Relaxed structures from a DFT study of interstitial H at the 90° Shockley partial in Si (Fd-3m)

They can include metastable forms and reference structures, such as a clean host or a free molecule. Learned potentials proposed many of the starting structures, and made any amorphous part.

The defect in the dipole's cell (HSi576, charge +1), relaxed in r2SCAN:
577
Lattice="18.8602 -18.9094 0.0129 21.0645 18.9094 -0.0214 0 0 15.3992" pbc="T T T"
Si 19.643 -16.149 0.016
Si 21.83 -15.348 0.018
Si 15.073 -12.994 0.013
Si 21.739 -12.991 0.014
Si 17.295 -12.202 0.016
Si 23.923 -12.163 0.013
Si 10.549 -9.864 0.015
Si 17.261 -9.837 0.013
Si 23.897 -9.821 0.01
Si 19.486 -9.054 0.013
Si 19.513 -6.694 0.014
Si 26.124 -6.703 0.006
Si 8.26 -5.883 0.009
Si 15.069 -5.897 0.006
Si 21.741 -5.907 0.012
Si 28.339 -5.939 0.027
Si 15.165 -3.531 0.006
Si 21.838 -3.549 0.014
Si 3.682 -2.757 0.018
Si 17.439 -2.757 0.007
Si 24.072 -2.762 0.013
Si 17.732 -0.407 0.016
Si 1.085 0.397 0.026
Si 19.968 0.4 0.001
Si 20.253 2.749 0.009
Si 34.021 2.709 0.012
Si 7.34 2.791 0.001
Si 13.742 2.894 0.018
Si 29.33 3.429 0.045
Si 22.502 3.547 0.011
Si 15.952 3.604 0.009
Si 36.231 3.551 0.002
Si 29.361 5.829 0.019
Si 16.015 5.939 0.01
Si 22.614 5.906 0.006
Si 31.609 6.643 -0.002
Si 18.225 6.71 0.005
Si 24.858 6.682 0.011
Si 24.892 9.048 0.004
Si 11.644 9.062 -0.009
Si 18.249 9.056 0.005
Si 13.852 9.818 0.026
Si 20.456 9.849 -0.001
Si 27.128 9.829 0.014
Si 20.425 12.204 -0.005
Si 27.104 12.205 0
Si 16.026 12.937 -0.012
Si 22.633 12.995 -0.006
Si 22.539 15.354 -0.009
Si 18.114 16.133 -0.012
Si 28.386 -3.594 0.053
Si 30.6 -2.864 0.148
Si 3.351 -0.398 0.079
Si 7.63 0.428 0.071
Si 13.835 12.15 0.061
Si 13.347 0.613 0.265
Si 31.137 -0.624 0.646
Si 11.133 0.616 1.255
Si 33.343 -0.609 1.652
Si 11.719 -3.424 1.806
Si 10.577 2.868 1.76
Si 16.329 -16.145 1.939
Si 18.529 -15.343 1.942
Si 18.424 -12.987 1.938
Si 25.024 -12.96 1.924
Si 13.898 -12.254 1.937
Si 20.631 -12.198 1.937
Si 13.892 -9.862 1.929
Si 20.596 -9.843 1.934
Si 27.186 -9.822 1.909
Si 16.132 -9.063 1.94
Si 29.404 -9.099 1.927
Si 9.431 -9.041 1.942
Si 22.804 -9.045 1.936
Si 29.402 -6.78 1.937
Si 16.164 -6.687 1.942
Si 22.83 -6.695 1.936
Si 9.435 -6.636 1.929
Si 18.41 -5.909 1.94
Si 25.045 -5.915 1.93
Si 11.687 -5.823 1.869
Si 25.131 -3.564 1.937
Si 4.835 -3.534 1.947
Si 18.511 -3.546 1.944
Si 33.752 -2.899 1.923
Si 20.761 -2.754 1.938
Si 14.055 -2.701 1.91
Si 21.019 -0.401 1.928
Si 27.599 -0.439 1.921
Si 23.278 0.399 1.899
Si 37.721 0.406 1.913
Si 23.609 2.746 1.927
Si 4.076 2.76 1.933
Si 16.964 2.754 1.939
Si 32.735 3.387 1.927
Si 19.189 3.547 1.937
Si 25.902 3.506 1.933
Si 6.227 3.607 1.905
Si 12.71 3.73 1.922
Si 32.722 5.803 1.919
Si 19.296 5.902 1.931
Si 25.984 5.879 1.928
Si 12.734 6.037 1.931
Si 14.95 6.736 1.936
Si 21.519 6.699 1.931
Si 8.342 6.766 1.863
Si 28.267 9.03 1.936
Si 14.956 9.062 1.946
Si 21.556 9.058 1.927
Si 17.154 9.846 1.929
Si 23.78 9.847 1.927
Si 17.122 12.189 1.927
Si 23.757 12.212 1.923
Si 19.313 12.987 1.921
Si 25.98 13.009 1.925
Si 19.218 15.337 1.913
Si 21.402 16.143 1.914
Si 21.089 18.502 1.924
Si 31.595 -6.017 2.018
Si 27.346 -2.793 1.97
Si 7.058 -2.706 1.956
Si 14.526 -0.373 2.012
Si 4.481 0.414 1.999
Si 16.744 0.401 1.965
Si 30.385 2.646 2.028
Si 28.249 6.63 1.959
Si 31.579 -3.692 2.083
Si 6.793 -0.339 2.106
Si 29.804 0.34 2.303
Si 11.232 -0.342 3.462
Si 34.262 0.339 3.665
Si 9.467 3.683 3.696
Si 26.088 -9.072 3.841
Si 12.776 -9.031 3.846
Si 12.791 -6.631 3.825
Si 10.658 -2.649 3.754
Si 24.289 -0.406 3.838
Si 36.573 -0.418 3.776
Si 1.108 0.406 3.844
Si 26.506 0.374 3.805
Si 33.99 2.704 3.823
Si 13.683 2.783 3.829
Si 36.214 3.534 3.833
Si 9.45 6.007 3.765
Si 18.239 9.037 3.85
Si 24.909 9.064 3.848
Si 20.417 12.194 3.847
Si 27.147 12.253 3.845
Si 22.623 12.985 3.845
Si 22.523 15.341 3.839
Si 18.112 16.145 3.834
Si 19.65 -16.146 3.867
Si 21.835 -15.342 3.869
Si 15.066 -13.01 3.856
Si 21.735 -12.992 3.862
Si 17.29 -12.213 3.86
Si 23.927 -12.195 3.858
Si 10.548 -9.869 3.862
Si 23.889 -9.853 3.857
Si 17.262 -9.849 3.859
Si 19.487 -9.061 3.859
Si 19.518 -6.702 3.859
Si 26.091 -6.745 3.854
Si 28.306 -6.044 3.857
Si 15.053 -5.87 3.865
Si 21.743 -5.907 3.859
Si 8.323 -5.803 3.863
Si 28.331 -3.738 3.87
Si 21.843 -3.552 3.857
Si 34.822 -3.613 3.875
Si 15.124 -3.493 3.872
Si 8.311 -3.388 3.853
Si 3.658 -2.766 3.863
Si 24.068 -2.76 3.856
Si 17.417 -2.744 3.871
Si 3.338 -0.406 3.869
Si 17.713 -0.394 3.929
Si 13.427 0.426 3.903
Si 19.981 0.399 3.887
Si 20.266 2.749 3.86
Si 26.983 2.702 3.883
Si 7.294 2.892 3.857
Si 22.516 3.545 3.853
Si 15.9 3.552 3.859
Si 29.356 5.823 3.913
Si 15.993 5.902 3.859
Si 22.626 5.908 3.851
Si 31.609 6.635 3.852
Si 18.207 6.688 3.854
Si 24.871 6.689 3.85
Si 11.642 6.772 3.853
Si 11.639 9.091 3.86
Si 13.857 9.812 3.876
Si 20.446 9.838 3.852
Si 27.15 9.861 3.853
Si 13.845 12.135 3.906
Si 16.022 12.954 3.859
Si 30.465 -2.874 4.016
Si 29.322 3.424 3.975
Si 7.704 0.603 4.123
Si 29.909 -0.623 4.513
Si 9.906 0.607 5.124
Si 27.703 -0.615 5.538
Si 10.444 2.851 5.628
Si 11.708 -3.434 5.739
Si 33.428 -0.431 5.698
Si 37.701 0.396 5.698
Si 8.356 6.747 5.715
Si 21.106 18.51 5.739
Si 16.303 -16.154 5.782
Si 18.511 -15.356 5.79
Si 18.414 -12.997 5.789
Si 25.023 -12.945 5.797
Si 13.943 -12.205 5.781
Si 20.623 -12.208 5.788
Si 20.587 -9.853 5.787
Si 13.916 -9.829 5.769
Si 27.194 -9.83 5.761
Si 22.795 -9.061 5.781
Si 29.399 -9.068 5.795
Si 9.43 -9.046 5.788
Si 16.151 -9.047 5.782
Si 16.179 -6.681 5.779
Si 22.815 -6.715 5.784
Si 29.398 -6.746 5.803
Si 9.434 -6.645 5.785
Si 31.604 -6.008 5.838
Si 18.424 -5.906 5.783
Si 25.026 -5.945 5.778
Si 11.68 -5.831 5.763
Si 4.82 -3.552 5.779
Si 25.087 -3.61 5.782
Si 18.529 -3.548 5.783
Si 27.296 -2.896 5.772
Si 20.779 -2.751 5.784
Si 33.709 -2.795 5.777
Si 7.029 -2.709 5.77
Si 14.015 -2.695 5.82
Si 21.061 -0.402 5.799
Si 4.32 0.408 5.82
Si 23.301 0.405 5.784
Si 16.95 2.749 5.787
Si 4.08 2.772 5.782
Si 23.597 2.755 5.785
Si 19.184 3.541 5.78
Si 25.871 3.53 5.786
Si 32.863 3.511 5.78
Si 6.236 3.63 5.801
Si 12.656 3.584 5.756
Si 12.702 5.93 5.764
Si 19.293 5.899 5.779
Si 25.972 5.897 5.783
Si 32.787 5.884 5.772
Si 14.915 6.691 5.783
Si 21.52 6.691 5.776
Si 28.227 6.668 5.806
Si 14.94 9.029 5.795
Si 21.555 9.05 5.774
Si 28.258 9.053 5.785
Si 17.145 9.814 5.775
Si 23.78 9.836 5.774
Si 17.125 12.156 5.768
Si 23.752 12.201 5.768
Si 19.309 12.987 5.768
Si 25.973 12.993 5.769
Si 19.22 15.344 5.761
Si 21.407 16.147 5.763
Si 31.585 -3.685 5.883
Si 6.528 -0.374 5.883
Si 14.259 -0.334 5.949
Si 16.58 0.408 5.85
Si 30.639 2.683 5.879
Si 31.245 0.376 6.137
Si 9.813 -0.373 7.309
Si 10.408 -2.681 7.596
Si 26.785 0.336 7.557
Si 34.526 0.373 7.59
Si 9.464 3.675 7.588
Si 9.441 5.998 7.642
Si 19.642 -16.149 7.716
Si 21.83 -15.348 7.718
Si 15.074 -12.994 7.712
Si 21.739 -12.991 7.713
Si 17.295 -12.201 7.715
Si 23.923 -12.162 7.713
Si 10.55 -9.861 7.714
Si 17.263 -9.836 7.712
Si 23.898 -9.821 7.709
Si 12.786 -9.051 7.696
Si 19.489 -9.052 7.712
Si 26.106 -9.041 7.687
Si 12.814 -6.666 7.674
Si 19.518 -6.692 7.713
Si 26.126 -6.701 7.702
Si 8.26 -5.883 7.709
Si 15.069 -5.896 7.706
Si 21.747 -5.902 7.711
Si 28.339 -5.937 7.724
Si 28.385 -3.593 7.727
Si 34.818 -3.637 7.674
Si 8.185 -3.51 7.698
Si 15.165 -3.53 7.705
Si 21.85 -3.543 7.712
Si 3.682 -2.757 7.718
Si 17.438 -2.756 7.707
Si 24.086 -2.752 7.704
Si 17.732 -0.407 7.715
Si 24.456 -0.411 7.651
Si 36.733 -0.412 7.657
Si 1.085 0.398 7.725
Si 19.969 0.4 7.697
Si 20.256 2.749 7.709
Si 27.026 2.698 7.671
Si 34.022 2.708 7.705
Si 7.339 2.79 7.701
Si 13.741 2.895 7.718
Si 29.333 3.443 7.732
Si 22.505 3.547 7.708
Si 15.95 3.605 7.708
Si 36.231 3.551 7.7
Si 29.364 5.838 7.716
Si 16.014 5.939 7.71
Si 22.615 5.905 7.706
Si 31.612 6.648 7.695
Si 11.644 6.741 7.685
Si 18.224 6.711 7.704
Si 24.86 6.681 7.708
Si 24.893 9.048 7.703
Si 11.642 9.064 7.693
Si 18.249 9.057 7.704
Si 13.852 9.814 7.72
Si 20.456 9.85 7.698
Si 27.128 9.829 7.713
Si 13.836 12.143 7.743
Si 20.424 12.205 7.694
Si 27.104 12.205 7.7
Si 16.026 12.937 7.684
Si 22.632 12.996 7.694
Si 22.539 15.354 7.69
Si 18.112 16.134 7.683
Si 30.598 -2.865 7.84
Si 3.351 -0.398 7.778
Si 7.63 0.428 7.771
Si 13.345 0.613 7.964
Si 31.156 -0.622 8.304
Si 11.132 0.617 8.956
Si 33.346 -0.611 9.344
Si 11.718 -3.424 9.506
Si 10.577 2.868 9.461
Si 16.328 -16.145 9.638
Si 18.528 -15.343 9.642
Si 18.425 -12.987 9.637
Si 25.024 -12.959 9.623
Si 13.902 -12.251 9.635
Si 20.632 -12.197 9.636
Si 13.894 -9.86 9.629
Si 20.598 -9.841 9.634
Si 27.186 -9.821 9.608
Si 16.134 -9.061 9.639
Si 29.402 -9.095 9.63
Si 9.432 -9.04 9.641
Si 22.807 -9.042 9.635
Si 29.399 -6.773 9.637
Si 16.165 -6.685 9.641
Si 22.834 -6.692 9.634
Si 9.435 -6.636 9.629
Si 18.412 -5.908 9.638
Si 25.051 -5.911 9.628
Si 11.687 -5.823 9.569
Si 25.137 -3.56 9.63
Si 4.835 -3.534 9.647
Si 18.514 -3.544 9.642
Si 33.762 -2.9 9.618
Si 20.765 -2.752 9.632
Si 14.055 -2.701 9.609
Si 21.034 -0.4 9.616
Si 27.623 -0.438 9.609
Si 23.303 0.395 9.56
Si 37.718 0.405 9.606
Si 23.615 2.743 9.622
Si 4.076 2.761 9.633
Si 16.963 2.755 9.638
Si 32.747 3.396 9.622
Si 19.189 3.548 9.635
Si 25.909 3.498 9.615
Si 6.227 3.608 9.605
Si 12.71 3.73 9.622
Si 32.725 5.809 9.617
Si 19.295 5.902 9.63
Si 25.987 5.874 9.622
Si 12.734 6.037 9.632
Si 14.949 6.736 9.635
Si 21.519 6.699 9.629
Si 8.342 6.766 9.563
Si 28.267 9.031 9.636
Si 14.956 9.063 9.644
Si 21.555 9.059 9.626
Si 17.154 9.846 9.628
Si 23.78 9.848 9.625
Si 17.122 12.189 9.623
Si 23.756 12.212 9.622
Si 19.313 12.987 9.62
Si 25.98 13.009 9.625
Si 19.217 15.337 9.609
Si 21.401 16.143 9.613
Si 21.087 18.502 9.622
Si 31.603 -6.043 9.707
Si 31.603 -3.727 9.744
Si 27.357 -2.788 9.652
Si 7.058 -2.706 9.655
Si 14.525 -0.373 9.71
Si 4.48 0.414 9.699
Si 16.742 0.402 9.662
Si 30.396 2.677 9.715
Si 28.25 6.632 9.657
Si 6.793 -0.339 9.806
Si 29.837 0.37 9.936
Si 11.232 -0.342 11.162
Si 34.266 0.341 11.359
Si 9.467 3.683 11.396
Si 26.095 -9.065 11.541
Si 12.777 -9.031 11.546
Si 12.791 -6.631 11.524
Si 24.069 -2.762 11.549
Si 10.658 -2.649 11.454
Si 24.265 -0.405 11.524
Si 36.577 -0.419 11.474
Si 1.106 0.406 11.543
Si 26.48 0.406 11.456
Si 33.991 2.706 11.522
Si 13.683 2.783 11.528
Si 22.516 3.544 11.546
Si 36.215 3.534 11.532
Si 22.626 5.907 11.548
Si 9.45 6.008 11.465
Si 24.872 6.687 11.544
Si 18.238 9.038 11.55
Si 24.91 9.063 11.545
Si 20.416 12.194 11.546
Si 27.147 12.253 11.545
Si 22.622 12.985 11.545
Si 22.522 15.341 11.538
Si 18.116 16.144 11.533
Si 19.65 -16.145 11.567
Si 21.835 -15.34 11.569
Si 15.066 -13.009 11.556
Si 21.737 -12.989 11.562
Si 17.29 -12.213 11.56
Si 23.929 -12.191 11.558
Si 10.548 -9.868 11.562
Si 17.262 -9.849 11.558
Si 23.893 -9.847 11.556
Si 19.487 -9.062 11.558
Si 19.518 -6.702 11.558
Si 26.1 -6.734 11.553
Si 28.317 -6.018 11.563
Si 15.053 -5.87 11.564
Si 21.742 -5.908 11.557
Si 8.323 -5.803 11.563
Si 28.335 -3.698 11.566
Si 21.841 -3.553 11.554
Si 34.826 -3.615 11.573
Si 15.125 -3.493 11.57
Si 8.31 -3.388 11.553
Si 3.657 -2.766 11.562
Si 17.418 -2.743 11.568
Si 3.337 -0.406 11.568
Si 17.715 -0.394 11.623
Si 13.428 0.426 11.602
Si 19.984 0.399 11.573
Si 20.266 2.749 11.556
Si 26.982 2.723 11.583
Si 7.294 2.893 11.556
Si 15.899 3.553 11.558
Si 29.357 5.827 11.613
Si 15.992 5.904 11.56
Si 31.611 6.636 11.552
Si 18.207 6.688 11.553
Si 11.642 6.772 11.553
Si 11.639 9.092 11.56
Si 13.859 9.81 11.577
Si 20.446 9.838 11.551
Si 27.15 9.86 11.553
Si 13.849 12.131 11.607
Si 16.025 12.952 11.558
Si 30.524 -2.94 11.697
Si 29.324 3.427 11.669
Si 7.704 0.603 11.822
Si 30.299 -0.639 12.029
Si 9.906 0.607 12.824
H 28.89 -0.497 12.931
Si 27.324 -0.639 13.339
Si 10.444 2.851 13.328
Si 11.709 -3.435 13.439
Si 33.466 -0.431 13.407
Si 37.7 0.396 13.399
Si 8.357 6.748 13.415
Si 21.106 18.51 13.438
Si 16.302 -16.155 13.483
Si 18.51 -15.357 13.49
Si 18.413 -12.998 13.488
Si 25.023 -12.944 13.496
Si 13.943 -12.206 13.482
Si 20.622 -12.21 13.488
Si 20.584 -9.856 13.487
Si 13.914 -9.83 13.469
Si 27.195 -9.829 13.461
Si 22.792 -9.067 13.481
Si 29.4 -9.065 13.494
Si 9.429 -9.047 13.488
Si 16.15 -9.048 13.481
Si 16.178 -6.681 13.478
Si 22.805 -6.723 13.484
Si 29.401 -6.742 13.506
Si 9.434 -6.646 13.485
Si 25.017 -5.963 13.479
Si 31.611 -6.018 13.545
Si 18.423 -5.907 13.482
Si 11.68 -5.832 13.463
Si 4.82 -3.552 13.478
Si 25.056 -3.631 13.483
Si 18.527 -3.548 13.481
Si 27.275 -2.944 13.494
Si 20.777 -2.752 13.482
Si 33.723 -2.799 13.482
Si 7.028 -2.709 13.47
Si 14.016 -2.695 13.519
Si 21.048 -0.402 13.492
Si 4.32 0.408 13.52
Si 16.584 0.407 13.547
Si 23.282 0.411 13.475
Si 16.951 2.749 13.486
Si 4.08 2.773 13.481
Si 23.589 2.759 13.484
Si 19.185 3.54 13.478
Si 25.86 3.538 13.486
Si 32.863 3.509 13.482
Si 6.236 3.63 13.5
Si 12.657 3.584 13.455
Si 12.703 5.928 13.463
Si 19.294 5.899 13.478
Si 25.969 5.902 13.482
Si 32.785 5.883 13.473
Si 14.915 6.692 13.485
Si 21.521 6.69 13.475
Si 28.227 6.665 13.508
Si 14.939 9.031 13.499
Si 21.555 9.05 13.473
Si 28.258 9.051 13.486
Si 17.146 9.815 13.476
Si 23.78 9.835 13.472
Si 17.125 12.156 13.47
Si 23.752 12.2 13.467
Si 19.309 12.987 13.469
Si 25.973 12.993 13.469
Si 19.22 15.344 13.462
Si 21.407 16.147 13.464
Si 31.605 -3.699 13.605
Si 6.528 -0.374 13.582
Si 14.262 -0.334 13.648
Si 30.633 2.688 13.578
Si 31.293 0.396 13.875
Si 9.814 -0.373 15.009
Si 10.408 -2.681 15.296
Si 34.538 0.377 15.309
Si 9.464 3.676 15.287
Si 9.441 5.998 15.342
Si 12.785 -9.053 15.396
Si 26.106 -9.042 15.387
Si 12.813 -6.667 15.374
Si 34.82 -3.637 15.385
Si 8.185 -3.51 15.397
Si 24.373 -0.413 15.371
Si 36.741 -0.412 15.362
Si 26.665 0.378 15.352
Si 27.006 2.724 15.38
Si 11.645 6.74 15.383
